Relaxed structures from a DFT study of an N vacancy near the interface of Si3N4 on the polar faces of Al0.25Ga0.75N

They can include metastable forms and reference structures, such as a clean host or a free molecule. Learned potentials proposed many of the starting structures, and made any amorphous part.

A periodic cell (Al20Ga55H21N145Si50, net moment 1 μB), relaxed in r2SCAN:
291
Lattice="11.4786 0 0 -0.4415 11.4701 0 -0.3003 -0.2072 23.7841" pbc="T T T"
H 7.392 10.39 0.013
N 10.212 1.197 0.444
N 0.101 6.568 0.5
N 0.924 3.426 0.727
N 9.228 4.397 0.656
N 7.034 1.988 0.78
N 6.153 5.075 0.791
N 2.172 8.88 0.82
N 10.612 9.674 0.794
N 4.331 11.082 0.797
N 1.711 0.422 0.855
N 3.168 5.789 0.93
N 8.361 7.382 0.909
N 5.287 8.055 0.92
N 3.982 2.72 0.951
N 7.512 10.435 1.012
Ga 8.809 2.484 1.176
Al 0.436 1.644 1.28
Ga 11.044 4.785 1.278
Ga 1.84 7.025 1.344
Ga 10.202 7.835 1.3
Al 9.297 10.977 1.301
Ga 6.578 0.288 1.421
Ga 7.923 5.584 1.442
Al 0.893 10.191 1.368
Ga 3.412 0.893 1.46
Ga 5.825 3.233 1.459
Ga 2.686 4.091 1.511
Al 4.818 6.287 1.47
Ga 7.039 8.642 1.528
Ga 3.941 9.328 1.5
N 0.406 1.738 3.219
N 8.836 2.504 3.228
N 11.034 4.806 3.224
N 9.276 10.926 3.222
N 1.784 7.103 3.346
N 10.16 7.829 3.264
N 0.91 10.083 3.285
N 6.567 0.206 3.369
N 3.526 0.952 3.396
N 5.73 3.33 3.396
N 2.631 4.054 3.43
N 7.882 5.547 3.365
N 4.867 6.33 3.384
N 6.994 8.612 3.44
N 3.936 9.318 3.421
Ga 1.718 0.442 3.917
Ga 10.143 1.237 3.914
Ga 7.062 2.007 3.937
Ga 0.846 3.496 3.942
Ga 9.264 4.272 3.91
Al 3.087 5.833 3.937
Ga 0.013 6.574 3.945
Ga 10.597 9.639 3.904
Ga 3.963 2.748 3.998
Al 6.146 5.068 3.987
Ga 8.384 7.344 3.961
Al 5.262 8.082 4.012
Al 2.172 8.852 3.977
Ga 7.5 10.432 3.958
Ga 4.386 11.14 4.034
N 1.724 0.455 5.885
N 10.135 1.221 5.875
N 7.026 1.951 5.905
N 3.934 2.746 5.934
N 0.809 3.533 5.9
N 9.294 4.294 5.873
N 6.145 5.046 5.867
N 3.033 5.842 5.853
N 0.003 6.542 5.907
N 8.373 7.358 5.899
N 5.226 8.129 5.89
N 2.192 8.846 5.882
N 10.573 9.643 5.86
N 7.456 10.452 5.912
N 4.401 11.125 5.984
Al 6.581 0.207 6.529
Ga 8.802 2.495 6.5
Ga 5.709 3.256 6.532
Ga 2.6 4.045 6.515
Al 11.017 4.792 6.505
Ga 7.918 5.553 6.484
Ga 4.809 6.32 6.519
Al 1.746 7.09 6.48
Ga 10.152 7.864 6.511
Ga 7.012 8.64 6.497
Al 3.921 9.361 6.516
Ga 0.861 10.139 6.54
Ga 9.247 10.91 6.526
Ga 3.485 0.959 6.56
Ga 0.414 1.732 6.551
N 6.558 0.209 8.432
N 8.781 2.496 8.445
N 11.014 4.784 8.403
N 7.852 5.547 8.422
N 1.742 7.091 8.371
N 6.965 8.62 8.441
N 3.939 9.323 8.406
N 3.442 0.997 8.522
N 0.438 1.695 8.522
N 5.654 3.279 8.49
N 2.631 4.001 8.477
N 4.847 6.311 8.475
N 10.129 7.904 8.457
N 0.866 10.187 8.514
N 9.234 10.908 8.482
Ga 9.222 4.305 9.02
Al 6.129 5.028 9.044
Ga -0.022 6.596 9.019
Ga 8.336 7.355 9.004
Al 5.24 8.086 9.024
Ga 10.107 1.228 9.103
Ga 7.002 1.992 9.087
Al 3.918 2.753 9.098
Ga 0.86 3.512 9.126
Ga 3.037 5.81 9.084
Ga 2.17 8.852 9.105
Ga 7.448 10.402 9.078
Ga 4.328 11.128 9.06
Al 1.737 0.449 9.163
Ga 10.578 9.686 9.18
N 9.203 4.306 10.944
N 6.137 4.997 10.938
N -0.014 6.636 10.942
N 8.349 7.378 10.914
N 5.214 8.081 10.91
N 10.077 1.289 11.05
N 3.911 2.762 11
N 2.968 5.836 11.033
N 7.436 10.405 11.041
N 4.269 11.043 11
N 1.698 0.451 11.09
N 7.046 1.974 11.061
N 0.824 3.489 11.126
N 2.182 8.801 11.073
N 10.564 9.75 11.201
Ga 10.972 4.861 11.523
Ga 6.47 0.161 11.591
Al 0.36 1.701 11.649
Al 8.792 2.573 11.573
Ga 5.678 3.227 11.63
Ga 7.869 5.616 11.573
Ga 4.788 6.265 11.55
Ga 10.101 7.897 11.597
Ga 6.985 8.59 11.556
Al 3.93 9.262 11.6
Ga 3.486 0.965 11.704
Al 1.671 7.066 11.671
Ga 2.606 4.052 11.78
Ga 9.133 11.019 11.752
Ga 0.947 10.114 11.862
H 0.237 1.499 13.227
H 3.74 1.13 13.289
N 6.074 -0.002 13.42
N 8.928 2.941 13.379
N 10.781 5.197 13.448
N 6.958 8.277 13.443
N 8.062 5.768 13.49
N 4.991 6.101 13.452
N 1.376 7.154 13.541
N 9.974 7.817 13.489
N 4.039 8.689 13.548
N 5.557 3.14 13.728
N 2.933 4.265 13.659
N 8.995 -0.006 13.802
N 1.56 9.838 13.809
H -0.031 4.532 13.873
Si 9.133 4.561 13.928
H 4.247 9.623 13.941
H 6.527 3.388 13.958
Si 8.375 7.413 13.999
Si 5.466 7.614 14.036
Si -0.232 6.84 14.108
Si 4.534 4.651 14.214
H 0.418 2.641 14.293
Si 2.362 8.347 14.31
Si 5.57 1.335 14.44
H 9.297 10.971 14.353
Si 6.932 11.181 14.491
Si 8.81 1.719 14.559
N 0.525 3.38 15.001
N 7.23 1.384 15.144
Si 2.146 3.889 15.119
Si 0.871 10.599 15.105
N 1.498 0.8 15.398
N 10.642 10.637 15.514
N 9.178 4.313 15.597
N 3.334 2.726 15.72
N 5.65 7.657 15.747
N 8.43 7.857 15.706
N 4.625 0.459 15.774
N 10.067 1.829 15.759
N 6.558 10.18 15.8
N -0.413 6.788 15.858
Si 10.59 3.449 16.027
N 4.675 4.827 15.951
N 2.773 8.052 15.999
Si -0.137 0.794 16.128
Si 2.994 1.167 16.166
H 9.019 5.108 16.203
N 1.916 5.249 16.239
Si 6.997 8.584 16.293
Si 9.772 7.577 16.736
Si 4.331 7.93 16.741
N 1.246 10.01 16.745
Si 4.499 3.339 16.848
Si 5.226 10.862 16.785
H 6.37 2.051 16.951
Si 0.465 5.747 16.997
Si 3.403 5.387 17.054
Si -0.405 10.182 17.138
N 4.203 9.574 17.398
N 11.041 4.205 17.47
Si 2.469 9.166 17.464
N 5.647 2.363 17.606
H 6.776 6.034 17.653
N -0.186 0.297 17.849
N 2.583 1.319 17.834
N 10.262 8.903 17.783
N 9.362 6.426 17.924
N 4.009 6.704 17.941
N 7.015 8.752 18.006
N 6.782 0.114 18.056
N 3.44 3.991 18.057
H 1.944 0.619 18.186
H 8.721 2.144 18.309
N 0.568 6.748 18.432
Si 7.883 5.992 18.622
Si 7.298 10.339 18.738
Si 2.641 2.715 18.82
N 9.571 2.191 18.866
Si 9.997 3.872 18.904
Si 5.874 1.285 19.043
Si 10.259 0.67 19.217
N 8.309 4.437 19.191
Si 10.526 6.506 19.209
N 2.046 8.877 19.21
N 8.906 10.643 19.316
Si 10.053 9.282 19.483
Si 6.43 8.11 19.572
Si 4.221 6.279 19.662
N 1.244 3.013 19.835
Si 1.56 7.275 19.788
N 4.889 -0.014 19.858
N 10.89 4.969 19.918
N 5.365 4.932 19.999
N 3.732 2.363 20.072
N 2.515 5.851 20.093
N 7.455 6.86 20.071
N 4.819 7.92 20.13
N 9.863 7.756 20.166
N 6.554 9.738 20.172
N 6.359 2.508 20.254
Si 7.084 4.081 20.318
Si 1.083 4.655 20.4
N 2.025 0.39 20.515
N -0.101 9.892 20.456
Si 1.63 10.104 20.472
Si 4.874 3.413 20.622
Si 3.681 0.796 20.72
Si 4.702 9.742 20.662
N 10.823 0.908 20.921
Si 0.892 1.645 20.925
H -0.489 10.708 20.952
Si 8.661 7.323 21.315
N 0.675 7.298 21.408
H 0.093 8.136 21.397
N 3.058 9.92 21.549
Si 7.177 10.022 21.78
N 8.263 0.175 22.022
N 7.248 4.522 22.018
N 9.518 2.931 22.113
N 0.816 4.697 22.123
H 7.445 0.756 22.234
N 9.545 5.983 22.198
N 8.126 8.675 22.171
Si 9.618 1.29 22.273
N 4.602 3.708 22.302
N 5.449 10.104 22.268
N 4.024 0.979 22.398
Si -0.168 6.127 22.48
H 5.3 6.251 22.468
Si 8.859 4.358 22.64
Si 1.109 3.184 22.839
Si 5.757 4.892 22.822
Si 4.007 10.827 22.836
Si 3.661 2.51 23.032
H 1.958 8.658 23.583
H 10.262 9.458 23.553
H 7.991 7.34 23.681
H 5.009 7.904 23.684

A periodic cell (Al20Ga55H21N145Si50, charge +1), relaxed in r2SCAN:
291
Lattice="11.4786 0 0 -0.4415 11.4701 0 -0.3003 -0.2072 23.7841" pbc="T T T"
H 7.221 10.421 0.003
N 10.123 1.197 0.412
N 0.077 6.596 0.535
N 6.679 2.075 0.617
N 0.791 3.432 0.68
N 9.181 4.423 0.659
N 1.656 0.435 0.849
N 6.173 5.111 0.81
N 2.127 8.882 0.826
N 10.571 9.7 0.792
N 4.288 11.035 0.797
N 4.05 2.697 0.897
N 3.154 5.802 0.904
N 8.338 7.431 0.909
N 5.257 8.069 0.91
N 7.434 10.493 0.988
Ga 8.686 2.523 1.119
Al 0.394 1.661 1.29
Ga 2.654 4.047 1.275
Ga 11.019 4.818 1.339
Ga 10.186 7.865 1.317
Al 9.235 10.969 1.292
Ga 6.463 0.284 1.441
Ga 3.365 0.919 1.413
Ga 1.82 7.022 1.36
Al 0.856 10.202 1.369
Ga 7.911 5.646 1.474
Al 4.793 6.31 1.45
Ga 6.995 8.673 1.529
Ga 3.887 9.306 1.523
Ga 5.716 3.416 1.692
N 8.727 2.505 3.137
N 0.346 1.746 3.209
N 9.221 10.934 3.204
N 2.592 4.041 3.295
N 10.981 4.819 3.253
N 1.75 7.103 3.348
N 10.125 7.845 3.273
N 0.87 10.087 3.284
N 6.517 0.243 3.357
N 3.48 0.958 3.368
N 7.849 5.573 3.383
N 4.84 6.339 3.371
N 6.953 8.631 3.437
N 3.897 9.323 3.433
N 5.697 3.363 3.532
Ga 1.675 0.447 3.911
Ga 10.084 1.247 3.887
Ga 0.831 3.508 3.914
Ga 9.212 4.278 3.909
Al 3.049 5.809 3.892
Ga 10.559 9.656 3.91
Ga 7.013 2.007 4.001
Ga 3.87 2.755 3.998
Al 6.118 5.125 4.049
Ga -0.022 6.591 3.962
Ga 8.356 7.374 3.98
Al 5.222 8.09 4.021
Al 2.132 8.853 3.987
Ga 7.454 10.446 3.964
Ga 4.325 11.152 4.038
N 10.089 1.237 5.845
N 3.003 5.835 5.824
N 1.69 0.462 5.875
N 6.994 1.957 5.932
N 3.891 2.754 5.93
N 0.784 3.541 5.876
N 9.257 4.29 5.862
N 6.118 5.07 5.906
N -0.029 6.552 5.913
N 8.344 7.372 5.909
N 5.194 8.136 5.894
N 2.159 8.851 5.885
N 10.538 9.659 5.859
N 7.417 10.464 5.908
N 4.368 11.136 5.98
Ga 0.38 1.742 6.537
Ga 8.773 2.502 6.523
Ga 5.666 3.271 6.545
Ga 2.565 4.053 6.525
Al 10.989 4.795 6.498
Ga 7.897 5.566 6.506
Ga 4.764 6.332 6.535
Al 1.723 7.088 6.477
Ga 10.125 7.878 6.523
Ga 6.979 8.649 6.511
Al 3.889 9.368 6.523
Ga 0.83 10.147 6.545
Ga 9.212 10.924 6.527
Al 6.544 0.21 6.55
Ga 3.447 0.967 6.568
N 6.533 0.213 8.443
N 10.993 4.786 8.396
N 7.837 5.554 8.434
N 1.727 7.092 8.368
N 6.945 8.627 8.449
N 3.919 9.331 8.41
N 3.42 1.002 8.524
N 0.414 1.7 8.509
N 8.76 2.502 8.455
N 5.629 3.284 8.495
N 2.608 4.006 8.481
N 4.822 6.318 8.484
N 10.111 7.912 8.462
N 0.845 10.192 8.513
N 9.211 10.917 8.478
Ga 9.207 4.311 9.034
Ga -0.038 6.599 9.02
Ga 8.319 7.363 9.017
Al 5.219 8.093 9.037
Ga 10.089 1.233 9.112
Ga 6.98 1.998 9.1
Al 3.896 2.757 9.11
Ga 0.839 3.514 9.131
Al 6.109 5.035 9.053
Ga 3.016 5.813 9.098
Ga 2.151 8.855 9.11
Ga 7.429 10.409 9.091
Ga 4.304 11.133 9.075
Al 1.714 0.454 9.165
Ga 10.558 9.694 9.185
N 6.127 4.999 10.945
N -0.02 6.639 10.942
N 8.341 7.382 10.923
N 5.206 8.085 10.921
N 3.9 2.763 11.007
N 9.195 4.309 10.953
N 2.96 5.837 11.044
N 7.427 10.41 11.049
N 4.258 11.047 11.012
N 1.684 0.453 11.089
N 10.067 1.292 11.055
N 7.036 1.978 11.069
N 0.816 3.491 11.13
N 2.174 8.804 11.076
N 10.554 9.754 11.203
Ga 10.966 4.865 11.528
Ga 6.459 0.165 11.602
Al 8.784 2.576 11.583
Ga 5.667 3.228 11.64
Ga 7.859 5.619 11.582
Ga 4.78 6.267 11.564
Ga 10.096 7.899 11.601
Ga 6.978 8.594 11.568
Al 3.922 9.264 11.612
Ga 3.471 0.967 11.717
Al 0.35 1.703 11.657
Al 1.665 7.07 11.677
Ga 2.601 4.053 11.793
Ga 9.126 11.022 11.761
Ga 0.94 10.117 11.866
H 0.234 1.495 13.236
H 3.713 1.123 13.297
N 6.08 0.003 13.434
N 8.932 2.942 13.39
N 10.789 5.199 13.452
N 8.068 5.768 13.496
N 4.997 6.099 13.463
N 1.387 7.155 13.547
N 9.984 7.817 13.494
N 6.967 8.278 13.454
N 4.048 8.688 13.56
N 5.567 3.135 13.74
N 2.951 4.254 13.672
N 9.007 -0.005 13.809
N 1.572 9.84 13.815
H -0.02 4.535 13.872
Si 9.141 4.564 13.934
H 6.541 3.381 13.958
Si 8.386 7.412 14.003
Si 5.475 7.612 14.046
H 4.256 9.623 13.951
Si -0.219 6.841 14.111
Si 4.551 4.647 14.227
H 0.438 2.648 14.29
Si 2.373 8.347 14.321
H 9.31 10.971 14.357
Si 5.587 1.337 14.461
Si 6.944 11.179 14.497
Si 8.823 1.719 14.57
N 0.544 3.385 15.001
Si 2.167 3.882 15.132
Si 0.898 10.614 15.111
N 7.246 1.381 15.16
N 1.522 0.813 15.418
N 10.668 10.651 15.521
N 9.197 4.323 15.604
N 8.452 7.851 15.712
N 4.641 0.457 15.795
N 10.082 1.837 15.771
N 3.352 2.725 15.75
N 5.669 7.647 15.759
N 6.576 10.172 15.803
N -0.384 6.792 15.864
Si 10.611 3.458 16.022
N 4.7 4.82 15.967
N 2.79 8.05 16.015
Si -0.115 0.809 16.132
Si 3.013 1.167 16.203
H 9.042 5.121 16.205
N 1.948 5.244 16.252
Si 7.018 8.576 16.294
Si 9.802 7.586 16.735
Si 4.35 7.921 16.753
N 1.28 10.028 16.754
Si 5.247 10.852 16.787
Si 4.524 3.337 16.867
H 6.397 2.05 16.966
Si 0.503 5.758 17
Si 3.429 5.376 17.072
Si -0.372 10.197 17.139
N 4.233 9.564 17.41
N 11.076 4.21 17.464
Si 2.496 9.174 17.472
N 5.673 2.359 17.622
H 6.8 6.06 17.701
N 10.299 8.912 17.778
N -0.155 0.313 17.858
N 2.606 1.318 17.879
N 9.402 6.441 17.935
N 4.036 6.692 17.96
N 7.057 8.744 18.009
N 6.806 0.103 18.055
N 3.479 3.991 18.093
H 1.933 0.639 18.21
H 8.75 2.16 18.378
N 0.619 6.756 18.442
Si 7.931 6.011 18.64
Si 7.337 10.337 18.725
N 9.608 2.208 18.925
Si 2.686 2.714 18.87
Si 10.05 3.89 18.884
Si 5.888 1.261 19.035
Si 10.3 0.673 19.23
N 8.349 4.44 19.172
Si 10.576 6.514 19.212
N 2.092 8.891 19.225
N 8.941 10.649 19.312
Si 10.101 9.298 19.471
Si 6.479 8.108 19.572
Si 4.256 6.261 19.676
Si 1.608 7.291 19.803
N 4.91 -0.047 19.866
N 1.313 3.022 19.906
N 10.925 4.975 19.918
N 3.81 2.343 20.098
N 5.413 4.903 20.058
N 2.553 5.863 20.142
N 7.51 6.871 20.107
N 4.873 7.899 20.132
N 9.924 7.776 20.165
N 6.599 9.743 20.169
N 6.441 2.464 20.255
Si 7.128 4.06 20.281
N -0.049 9.927 20.428
Si 1.126 4.667 20.455
Si 1.683 10.119 20.501
N 2.095 0.405 20.684
Si 4.948 3.368 20.678
Si 4.746 9.706 20.652
Si 3.763 0.8 20.791
N 10.85 0.908 20.943
H -0.447 10.72 20.947
Si 0.94 1.675 21.037
Si 8.723 7.382 21.314
N 0.724 7.352 21.433
H 0.147 8.194 21.403
N 3.11 9.864 21.571
H 7.463 0.877 21.727
Si 7.227 10.043 21.769
N 8.256 0.267 21.953
N 7.403 4.415 22.004
N 0.772 4.744 22.164
N 9.592 6.05 22.22
N 8.234 8.752 22.176
Si 9.681 1.247 22.293
N 9.952 3.027 22.311
N 5.518 9.996 22.285
N 4.32 0.883 22.415
N 4.853 3.578 22.381
H 5.488 6.21 22.427
Si -0.119 6.202 22.503
Si 0.24 3.212 22.72
Si 8.969 4.449 22.664
Si 5.905 4.854 22.821
Si 4.072 10.701 22.838
Si 4.823 2.177 23.335
H 1.925 8.65 23.59
H 10.207 9.462 23.552
H 7.981 7.38 23.679
H 4.975 7.935 23.674

A periodic cell (Al20Ga55H21N145Si50, charge +2, net moment 1 μB), relaxed in r2SCAN:
291
Lattice="11.4786 0 0 -0.4415 11.4701 0 -0.3003 -0.2072 23.7841" pbc="T T T"
H 7.217 10.414 -0.001
N 10.121 1.193 0.405
N 0.075 6.591 0.529
N 6.676 2.07 0.611
N 0.789 3.427 0.674
N 9.179 4.418 0.654
N 1.653 0.43 0.842
N 6.169 5.105 0.806
N 2.125 8.876 0.822
N 10.568 9.695 0.787
N 4.285 11.032 0.792
N 4.047 2.693 0.891
N 3.151 5.796 0.899
N 8.336 7.425 0.905
N 5.255 8.064 0.906
N 7.431 10.488 0.983
Ga 8.683 2.518 1.116
Al 0.392 1.655 1.284
Ga 2.652 4.042 1.272
Ga 11.017 4.812 1.335
Ga 10.183 7.861 1.313
Al 9.232 10.963 1.286
Ga 6.46 0.279 1.437
Ga 3.361 0.914 1.41
Al 4.789 6.305 1.448
Ga 1.819 7.017 1.357
Al 0.854 10.196 1.364
Ga 7.908 5.641 1.472
Ga 6.992 8.668 1.526
Ga 3.884 9.3 1.519
Ga 5.713 3.41 1.689
N 8.724 2.498 3.132
N 0.343 1.739 3.204
N 10.978 4.811 3.249
N 9.218 10.927 3.199
N 2.589 4.033 3.292
N 1.747 7.096 3.345
N 10.123 7.838 3.269
N 0.868 10.081 3.279
N 6.513 0.236 3.353
N 3.477 0.951 3.364
N 7.846 5.566 3.381
N 4.837 6.331 3.368
N 6.95 8.624 3.434
N 3.894 9.316 3.43
N 5.694 3.356 3.53
Ga 1.672 0.439 3.904
Ga 10.08 1.24 3.879
Ga 0.829 3.5 3.908
Ga 9.209 4.27 3.903
Al 3.046 5.801 3.887
Ga 10.556 9.649 3.903
Ga 7.01 2 3.996
Ga 3.866 2.747 3.993
Al 6.115 5.118 4.045
Ga -0.024 6.584 3.956
Ga 8.353 7.367 3.974
Al 5.219 8.083 4.016
Al 2.129 8.845 3.981
Ga 7.451 10.439 3.957
Ga 4.322 11.145 4.032
N 10.086 1.228 5.839
N 2.999 5.824 5.823
N 1.687 0.453 5.871
N 6.991 1.948 5.929
N 3.888 2.744 5.928
N 0.781 3.532 5.873
N 9.253 4.281 5.858
N 6.114 5.06 5.904
N -0.032 6.542 5.91
N 8.34 7.362 5.905
N 5.191 8.126 5.891
N 2.156 8.841 5.882
N 10.534 9.649 5.854
N 7.413 10.455 5.904
N 4.364 11.126 5.976
Al 6.541 0.2 6.541
Ga 0.377 1.732 6.526
Ga 8.771 2.492 6.513
Ga 5.663 3.261 6.536
Ga 2.562 4.043 6.516
Al 10.986 4.785 6.489
Ga 7.894 5.557 6.497
Ga 4.761 6.323 6.527
Al 1.719 7.078 6.47
Ga 10.121 7.869 6.513
Ga 6.976 8.639 6.501
Al 3.885 9.358 6.515
Ga 0.827 10.137 6.534
Ga 9.209 10.915 6.516
Ga 3.444 0.956 6.558
N 6.53 0.201 8.438
N 8.758 2.491 8.449
N 10.989 4.775 8.392
N 7.832 5.543 8.43
N 1.724 7.078 8.366
N 6.941 8.615 8.443
N 3.915 9.318 8.406
N 3.416 0.989 8.52
N 0.41 1.689 8.504
N 5.626 3.272 8.494
N 2.605 3.994 8.481
N 4.816 6.306 8.484
N 10.107 7.899 8.456
N 0.842 10.18 8.507
N 9.208 10.907 8.471
Ga 9.202 4.3 9.021
Al 6.106 5.024 9.041
Ga -0.043 6.588 9.009
Ga 8.316 7.352 9.004
Al 5.216 8.082 9.025
Ga 10.086 1.222 9.101
Ga 6.979 1.984 9.084
Al 3.894 2.741 9.093
Ga 0.831 3.501 9.112
Ga 3.013 5.8 9.086
Ga 2.146 8.844 9.096
Ga 7.427 10.397 9.076
Ga 4.301 11.12 9.062
Al 1.709 0.442 9.154
Ga 10.554 9.682 9.169
N 9.19 4.297 10.944
N 6.124 4.989 10.944
N -0.024 6.627 10.936
N 8.336 7.37 10.915
N 5.2 8.069 10.916
N 10.065 1.281 11.049
N 3.9 2.745 11.005
N 7.425 10.397 11.039
N 4.256 11.032 11.005
N 1.678 0.44 11.083
N 7.034 1.964 11.061
N 0.813 3.48 11.127
N 2.959 5.817 11.054
N 2.169 8.787 11.07
N 10.55 9.74 11.192
Ga 10.958 4.855 11.514
Ga 4.783 6.257 11.548
Ga 6.459 0.149 11.584
Al 0.346 1.69 11.649
Al 8.781 2.564 11.572
Ga 5.672 3.214 11.609
Ga 7.861 5.609 11.567
Ga 10.09 7.889 11.586
Ga 6.975 8.584 11.552
Al 3.915 9.251 11.597
Ga 3.466 0.939 11.707
Ga 2.602 4.024 11.735
Al 1.657 7.058 11.665
Ga 9.126 11.008 11.742
Ga 0.93 10.101 11.846
H 0.237 1.519 13.234
H 3.696 1.11 13.284
N 6.094 -0.008 13.423
N 8.918 2.934 13.382
N 10.768 5.193 13.44
N 6.956 8.268 13.443
N 8.047 5.759 13.491
N 4.976 6.091 13.467
N 1.393 7.115 13.549
N 9.976 7.805 13.483
N 4.038 8.675 13.554
N 2.992 4.224 13.704
N 9.019 -0.018 13.798
N 5.582 3.122 13.754
N 1.554 9.808 13.808
H 6.568 3.354 13.934
H -0.044 4.526 13.856
Si 9.124 4.555 13.927
H 4.243 9.612 13.941
Si 8.377 7.405 13.997
Si 5.467 7.619 14.044
Si -0.234 6.828 14.104
H 0.446 2.665 14.28
Si 4.627 4.635 14.258
Si 2.367 8.33 14.32
H 9.324 10.959 14.344
Si 5.629 1.321 14.45
Si 6.96 11.158 14.484
Si 8.835 1.704 14.556
N 0.533 3.405 14.992
Si 0.893 10.601 15.1
N 7.264 1.362 15.156
Si 2.125 3.927 15.181
N 1.527 0.807 15.39
N 10.667 10.651 15.515
N 9.182 4.321 15.6
N 8.447 7.848 15.704
N 4.645 0.489 15.771
N 10.092 1.839 15.755
N 3.31 2.771 15.752
N 5.664 7.643 15.753
N 6.571 10.165 15.794
N -0.39 6.793 15.857
Si 10.596 3.463 16.021
N 4.729 4.821 15.983
N 2.788 8.042 16.013
Si -0.113 0.805 16.122
Si 3.014 1.165 16.166
H 9.026 5.123 16.197
N 1.952 5.277 16.26
Si 7.015 8.571 16.293
Si 9.796 7.588 16.732
N 1.279 10.027 16.742
Si 4.349 7.931 16.75
Si 5.251 10.862 16.779
Si 4.546 3.349 16.881
H 6.41 2.053 16.966
Si 0.487 5.774 17.006
Si 3.44 5.393 17.083
Si -0.372 10.198 17.135
N 4.225 9.579 17.386
N 11.08 4.216 17.455
Si 2.49 9.177 17.472
N 5.675 2.353 17.614
H 6.804 6.058 17.692
N -0.142 0.318 17.849
N 2.608 1.334 17.842
N 10.295 8.914 17.77
N 9.403 6.441 17.931
N 6.802 0.105 18.045
N 4.048 6.702 17.962
N 7.051 8.744 18.004
H 1.885 0.682 18.131
N 3.473 3.985 18.072
H 8.735 2.164 18.4
N 0.614 6.765 18.439
Si 7.931 6.01 18.637
Si 7.336 10.339 18.72
N 9.616 2.211 18.908
Si 2.686 2.708 18.869
Si 10.05 3.892 18.881
Si 5.884 1.255 19.042
Si 10.304 0.676 19.225
N 8.351 4.439 19.167
Si 10.572 6.518 19.215
N 2.094 8.892 19.217
N 8.942 10.655 19.295
Si 10.098 9.3 19.466
Si 6.482 8.11 19.573
Si 4.261 6.269 19.686
Si 1.607 7.294 19.802
N 4.911 -0.053 19.857
N 1.32 3.022 19.899
N 10.93 4.976 19.909
N 5.408 4.899 20.043
N 3.829 2.332 20.07
N 2.554 5.862 20.126
N 7.508 6.868 20.101
N 4.874 7.903 20.132
N 6.447 2.464 20.246
N 9.919 7.779 20.162
N 6.602 9.745 20.164
Si 7.133 4.059 20.281
N -0.048 9.929 20.415
Si 1.127 4.666 20.453
Si 1.682 10.123 20.492
N 2.096 0.41 20.661
Si 4.952 3.365 20.674
Si 4.746 9.706 20.652
Si 3.764 0.793 20.786
N 10.851 0.908 20.935
H -0.447 10.721 20.938
Si 0.94 1.674 21.035
Si 8.721 7.38 21.315
N 0.723 7.349 21.423
H 0.148 8.192 21.397
N 3.107 9.869 21.561
H 7.458 0.876 21.742
Si 7.226 10.044 21.767
N 8.257 0.266 21.944
N 7.4 4.415 21.999
N 0.773 4.742 22.158
N 9.591 6.047 22.211
N 8.23 8.75 22.17
Si 9.68 1.245 22.293
N 9.951 3.025 22.302
N 5.515 9.998 22.278
N 4.316 0.882 22.406
N 4.85 3.573 22.372
H 5.482 6.202 22.419
Si -0.12 6.199 22.502
Si 0.238 3.211 22.717
Si 8.968 4.447 22.661
Si 5.902 4.85 22.822
Si 4.068 10.701 22.836
Si 4.821 2.173 23.333
H 10.206 9.456 23.547
H 1.923 8.644 23.586
H 7.976 7.371 23.676
H 4.971 7.929 23.67
